Relaxed surfaces of Ti4N5 (I4/m)

Miller indices refer to the conventional cell with roughly a = 6.6 Å, c = 4.2 Å. A slab's termination, or an adsorbate's site, needn't be the most stable one. Unless it was free, the lattice is the bulk crystal's, which may come from another functional.

A (001) slab with Cl added as an adsorbate (1 Cl, 25 N and 20 Ti atoms), relaxed in r2SCAN with the first 27 atoms held:
46
Lattice="6.6551 0 0 0 6.6551 0 0 0 22.9664" pbc="T T F"
N 3.328 3.328 5.911
N 4.512 0.714 6.144
N 0.714 2.143 6.144
N 5.941 4.512 6.144
N 2.143 5.941 6.144
Ti 2.63 1.354 6.207
Ti 5.301 2.63 6.207
Ti 1.354 4.025 6.207
Ti 4.025 5.301 6.207
N 2.609 1.266 8.136
N 5.389 2.609 8.136
N 1.266 4.046 8.136
N 4.046 5.389 8.136
N 0 0 8.21
Ti 4.743 0.669 8.184
Ti 0.669 1.912 8.184
Ti 5.986 4.743 8.184
Ti 1.912 5.986 8.184
N 4.554 0.71 10.233
Ti 2.642 1.407 10.233
N 0.71 2.102 10.233
Ti 5.248 2.642 10.233
N 3.328 3.328 10.233
Ti 1.407 4.013 10.233
N 5.945 4.554 10.233
Ti 4.013 5.248 10.233
N 2.102 5.945 10.233
Ti 4.716 0.648 12.327
N 2.604 1.258 12.339
Ti 0.663 1.888 12.279
N 5.406 2.603 12.328
N 1.259 4.058 12.327
Ti 5.935 4.766 12.337
N 4.077 5.417 12.288
Ti 1.954 5.959 12.303
N -0.001 6.653 12.279
N 4.513 0.804 14.292
Ti 2.641 1.351 14.276
N 0.716 2.145 14.312
Ti 5.344 2.59 14.27
Ti 1.337 4.036 14.259
N 5.961 4.501 14.308
N 2.173 5.921 14.291
N 3.324 3.343 14.568
Ti 4.02 5.196 14.623
Cl 4.209 5.521 16.852

A (001) slab with Cl added as an adsorbate (1 Cl, 25 N and 20 Ti atoms), relaxed in r2SCAN with the first 27 atoms held:
46
Lattice="6.6551 0 0 0 6.6551 0 0 0 22.9664" pbc="T T F"
N 3.328 3.328 5.911
N 4.512 0.714 6.144
N 0.714 2.143 6.144
N 5.941 4.512 6.144
N 2.143 5.941 6.144
Ti 2.63 1.354 6.207
Ti 5.301 2.63 6.207
Ti 1.354 4.025 6.207
Ti 4.025 5.301 6.207
N 2.609 1.266 8.136
N 5.389 2.609 8.136
N 1.266 4.046 8.136
N 4.046 5.389 8.136
N 0 0 8.21
Ti 4.743 0.669 8.184
Ti 0.669 1.912 8.184
Ti 5.986 4.743 8.184
Ti 1.912 5.986 8.184
N 4.554 0.71 10.233
Ti 2.642 1.407 10.233
N 0.71 2.102 10.233
Ti 5.248 2.642 10.233
N 3.328 3.328 10.233
Ti 1.407 4.013 10.233
N 5.945 4.554 10.233
Ti 4.013 5.248 10.233
N 2.102 5.945 10.233
N 0 0 12.267
Ti 4.708 0.675 12.316
Ti 0.698 1.884 12.303
N 5.409 2.611 12.324
N 1.246 4.044 12.324
Ti 5.957 4.771 12.303
Ti 1.947 5.98 12.316
N 2.592 1.251 12.354
N 4.063 5.404 12.354
N 4.544 0.813 14.228
N 2.111 5.842 14.228
N 0.717 2.133 14.334
Ti 5.357 2.601 14.257
Ti 1.298 4.054 14.257
N 5.938 4.522 14.334
Ti 2.672 1.405 14.448
Ti 3.983 5.25 14.448
N 3.328 3.328 14.616
Cl 3.328 0 16.609

A (001) slab with OH added as an adsorbate (1 H, 25 N, 1 O and 20 Ti atoms), relaxed in r2SCAN with the first 27 atoms held:
47
Lattice="6.6551 0 0 0 6.6551 0 0 0 22.9664" pbc="T T F"
N 3.328 3.328 5.911
N 4.512 0.714 6.144
N 0.714 2.143 6.144
N 5.941 4.512 6.144
N 2.143 5.941 6.144
Ti 2.63 1.354 6.207
Ti 5.301 2.63 6.207
Ti 1.354 4.025 6.207
Ti 4.025 5.301 6.207
N 2.609 1.266 8.136
N 5.389 2.609 8.136
N 1.266 4.046 8.136
N 4.046 5.389 8.136
N 0 0 8.21
Ti 4.743 0.669 8.184
Ti 0.669 1.912 8.184
Ti 5.986 4.743 8.184
Ti 1.912 5.986 8.184
N 4.554 0.71 10.233
Ti 2.642 1.407 10.233
N 0.71 2.102 10.233
Ti 5.248 2.642 10.233
N 3.328 3.328 10.233
Ti 1.407 4.013 10.233
N 5.945 4.554 10.233
Ti 4.013 5.248 10.233
N 2.102 5.945 10.233
N 6.651 0.004 12.281
Ti 4.765 0.722 12.343
N 2.604 1.253 12.328
Ti 0.642 1.94 12.327
N 5.421 2.578 12.281
N 1.258 4.052 12.338
Ti 5.958 4.7 12.307
N 4.056 5.392 12.324
Ti 1.884 5.994 12.278
N 4.498 0.697 14.311
Ti 2.599 1.318 14.262
N 0.793 2.138 14.308
Ti 1.367 4.016 14.272
N 5.913 4.491 14.297
Ti 4.029 5.29 14.252
N 2.136 5.944 14.315
N 3.324 3.345 14.582
Ti 5.232 2.618 14.657
O 5.476 2.438 16.459
H 5.98 1.71 16.832

A (001) slab (25 N and 20 Ti atoms), relaxed in r2SCAN with the first 27 atoms held:
45
Lattice="6.6551 0 0 0 6.6551 0 0 0 22.9664" pbc="T T F"
N 3.328 3.328 5.911
N 4.512 0.714 6.144
N 0.714 2.143 6.144
N 5.941 4.512 6.144
N 2.143 5.941 6.144
Ti 2.63 1.354 6.207
Ti 5.301 2.63 6.207
Ti 1.354 4.025 6.207
Ti 4.025 5.301 6.207
N 2.609 1.266 8.136
N 5.389 2.609 8.136
N 1.266 4.046 8.136
N 4.046 5.389 8.136
N 0 0 8.21
Ti 4.743 0.669 8.184
Ti 0.669 1.912 8.184
Ti 5.986 4.743 8.184
Ti 1.912 5.986 8.184
N 4.554 0.71 10.233
Ti 2.642 1.407 10.233
N 0.71 2.102 10.233
Ti 5.248 2.642 10.233
N 3.328 3.328 10.233
Ti 1.407 4.013 10.233
N 5.945 4.554 10.233
Ti 4.013 5.248 10.233
N 2.102 5.945 10.233
N 0.002 0.001 12.257
Ti 4.748 0.669 12.283
N 2.608 1.267 12.33
Ti 0.67 1.915 12.284
N 5.388 2.609 12.329
N 1.266 4.048 12.331
Ti 5.988 4.746 12.282
N 4.047 5.389 12.33
Ti 1.915 5.988 12.283
N 4.516 0.719 14.322
Ti 2.632 1.351 14.257
N 0.718 2.146 14.32
Ti 5.289 2.633 14.259
Ti 1.342 4.027 14.258
N 5.948 4.514 14.323
Ti 4.023 5.296 14.258
N 2.147 5.946 14.323
N 3.337 3.332 14.554

A (310) slab (25 N and 20 Ti atoms), relaxed in r2SCAN:
45
Lattice="4.1332 0 0 2.0666 10.5227 0 0 0 23.3361" pbc="T T F"
N 4.133 0.052 7.211
Ti 4.133 6.112 7.422
N 2.067 6.517 7.372
N 2.067 1.988 7.519
Ti 4.133 2.157 7.52
N 4.133 4.231 7.536
N 4.133 8.509 7.477
Ti 2.067 0.025 7.606
Ti 2.067 8.457 7.582
N 4.133 2.211 9.421
N 4.133 6.294 9.356
Ti 2.067 2.19 9.52
Ti 4.133 4.246 9.495
N 2.067 8.322 9.532
N 4.133 10.518 9.54
Ti 2.067 6.233 9.626
Ti 4.133 8.41 9.569
N 2.067 4.209 9.701
Ti 2.067 0.041 11.458
N 2.067 2.062 11.549
Ti 2.067 8.331 11.575
N 4.133 8.551 11.607
N 4.133 4.076 11.729
N 2.067 6.314 11.668
N 4.133 0.042 11.787
Ti 2.067 4.297 11.761
Ti 4.133 2.063 11.878
N 2.067 8.418 13.635
Ti 2.067 6.395 13.71
N 4.133 2.11 13.796
Ti 4.133 4.217 13.768
N 2.067 4.305 13.804
Ti 4.133 8.381 13.841
Ti 2.067 10.437 13.816
N 4.133 10.416 13.915
N 4.133 6.333 13.98
Ti 4.133 2.079 15.73
N 4.133 0.116 15.817
Ti 2.067 4.17 15.754
N 4.133 8.396 15.8
Ti 4.133 10.47 15.817
N 4.133 4.118 15.859
Ti 4.133 6.515 15.914
N 2.067 6.11 15.964
N 2.067 2.052 16.125

A (310) slab with Cl added as an adsorbate (1 Cl, 50 N and 40 Ti atoms), relaxed in r2SCAN with the first 54 atoms held:
91
Lattice="8.2664 0 0 2.0666 10.5227 0 0 0 23.3361" pbc="T T F"
N 4.133 0.052 5.961
N 8.266 0.052 5.961
N 2.067 6.517 6.122
N 6.2 6.517 6.122
Ti 4.133 6.112 6.172
Ti 8.266 6.112 6.172
N 4.133 8.509 6.227
N 8.266 8.509 6.227
N 2.067 1.988 6.269
N 6.2 1.988 6.269
Ti 4.133 2.157 6.27
Ti 8.266 2.157 6.27
N 4.133 4.231 6.286
N 8.266 4.231 6.286
Ti 2.067 8.457 6.332
Ti 6.2 8.457 6.332
Ti 2.067 0.025 6.356
Ti 6.2 0.025 6.356
N 4.133 6.294 8.106
N 8.266 6.294 8.106
N 4.133 2.211 8.171
N 8.266 2.211 8.171
Ti 4.133 4.246 8.245
Ti 8.266 4.246 8.245
Ti 2.067 2.19 8.27
Ti 6.2 2.19 8.27
N 2.067 8.322 8.282
N 6.2 8.322 8.282
Ti 4.133 8.41 8.319
Ti 8.266 8.41 8.319
N 4.133 10.518 8.29
N 8.266 10.518 8.29
Ti 2.067 6.233 8.376
Ti 6.2 6.233 8.376
N 2.067 4.209 8.451
N 6.2 4.209 8.451
Ti 2.067 0.041 10.208
Ti 6.2 0.041 10.208
N 2.067 2.062 10.299
N 6.2 2.062 10.299
Ti 2.067 8.331 10.325
Ti 6.2 8.331 10.325
N 2.067 6.314 10.418
N 6.2 6.314 10.418
N 4.133 8.551 10.357
N 8.266 8.551 10.357
N 4.133 0.042 10.537
N 8.266 0.042 10.537
N 4.133 4.076 10.479
N 8.266 4.076 10.479
Ti 2.067 4.297 10.511
Ti 6.2 4.297 10.511
Ti 4.133 2.063 10.628
Ti 8.266 2.063 10.628
N 2.073 8.414 12.387
N 6.193 8.413 12.384
N 4.146 2.089 12.532
N 8.254 2.11 12.54
Ti 8.266 4.238 12.512
N 2.065 4.296 12.547
Ti 4.133 4.278 12.522
N 6.201 4.307 12.546
Ti 2.106 6.393 12.549
Ti 6.159 6.397 12.556
Ti 4.132 8.362 12.639
Ti 8.267 8.372 12.558
Ti 2.08 10.445 12.569
Ti 6.186 10.449 12.569
N 4.132 6.332 12.728
N 8.268 6.337 12.723
N 4.132 10.423 12.661
N 8.267 10.398 12.658
Ti 4.17 2.088 14.464
Ti 8.227 2.09 14.476
Ti 2.071 4.149 14.504
Ti 6.194 4.184 14.508
N 8.27 8.408 14.538
Ti 2.066 0.003 14.575
N 4.137 0.121 14.55
N 8.262 0.127 14.552
N 4.133 4.1 14.573
N 8.265 4.13 14.602
N 2.045 6.118 14.627
N 6.224 6.129 14.623
N 4.127 8.436 14.568
Ti 8.266 10.418 14.557
Ti 8.276 6.519 14.652
N 2.064 2.058 14.858
N 6.202 2.076 14.852
Ti 4.118 6.603 14.904
Cl 4.135 6.326 17.172

A (310) slab with OH added as an adsorbate (1 H, 50 N, 1 O and 40 Ti atoms), relaxed in r2SCAN with the first 54 atoms held:
92
Lattice="8.2664 0 0 2.0666 10.5227 0 0 0 23.3361" pbc="T T F"
N 4.133 0.052 5.961
N 8.266 0.052 5.961
N 2.067 6.517 6.122
N 6.2 6.517 6.122
Ti 4.133 6.112 6.172
Ti 8.266 6.112 6.172
N 4.133 8.509 6.227
N 8.266 8.509 6.227
N 2.067 1.988 6.269
N 6.2 1.988 6.269
Ti 4.133 2.157 6.27
Ti 8.266 2.157 6.27
N 4.133 4.231 6.286
N 8.266 4.231 6.286
Ti 2.067 8.457 6.332
Ti 6.2 8.457 6.332
Ti 2.067 0.025 6.356
Ti 6.2 0.025 6.356
N 4.133 6.294 8.106
N 8.266 6.294 8.106
N 4.133 2.211 8.171
N 8.266 2.211 8.171
Ti 4.133 4.246 8.245
Ti 8.266 4.246 8.245
Ti 2.067 2.19 8.27
Ti 6.2 2.19 8.27
N 2.067 8.322 8.282
N 6.2 8.322 8.282
Ti 4.133 8.41 8.319
Ti 8.266 8.41 8.319
N 4.133 10.518 8.29
N 8.266 10.518 8.29
Ti 2.067 6.233 8.376
Ti 6.2 6.233 8.376
N 2.067 4.209 8.451
N 6.2 4.209 8.451
Ti 2.067 0.041 10.208
Ti 6.2 0.041 10.208
N 2.067 2.062 10.299
N 6.2 2.062 10.299
Ti 2.067 8.331 10.325
Ti 6.2 8.331 10.325
N 2.067 6.314 10.418
N 6.2 6.314 10.418
N 4.133 8.551 10.357
N 8.266 8.551 10.357
N 4.133 0.042 10.537
N 8.266 0.042 10.537
N 4.133 4.076 10.479
N 8.266 4.076 10.479
Ti 2.067 4.297 10.511
Ti 6.2 4.297 10.511
Ti 4.133 2.063 10.628
Ti 8.266 2.063 10.628
N 2.075 8.411 12.39
N 6.192 8.412 12.388
N 4.145 2.09 12.533
N 8.248 2.11 12.539
Ti 8.266 4.237 12.511
N 2.065 4.294 12.545
Ti 4.133 4.288 12.52
N 6.201 4.311 12.546
Ti 2.113 6.391 12.526
Ti 6.153 6.397 12.559
Ti 8.269 8.368 12.558
Ti 2.082 10.441 12.567
Ti 6.184 10.447 12.569
N 4.131 6.331 12.707
N 8.272 6.336 12.72
Ti 4.132 8.354 12.667
N 4.132 10.422 12.663
N 8.268 10.394 12.657
Ti 4.167 2.09 14.462
Ti 8.213 2.089 14.474
Ti 2.068 4.144 14.499
Ti 6.191 4.195 14.507
N 8.274 8.406 14.539
Ti 2.063 0.003 14.574
N 4.141 0.123 14.553
N 8.265 0.128 14.553
N 4.134 4.112 14.584
N 8.268 4.129 14.599
N 2.045 6.108 14.65
N 6.242 6.125 14.634
Ti 8.281 6.506 14.644
N 4.125 8.445 14.587
Ti 8.265 10.41 14.552
N 2.071 2.058 14.867
N 6.206 2.077 14.858
Ti 4.083 6.59 14.959
O 4.157 6.434 16.787
H 4.565 7.069 17.378
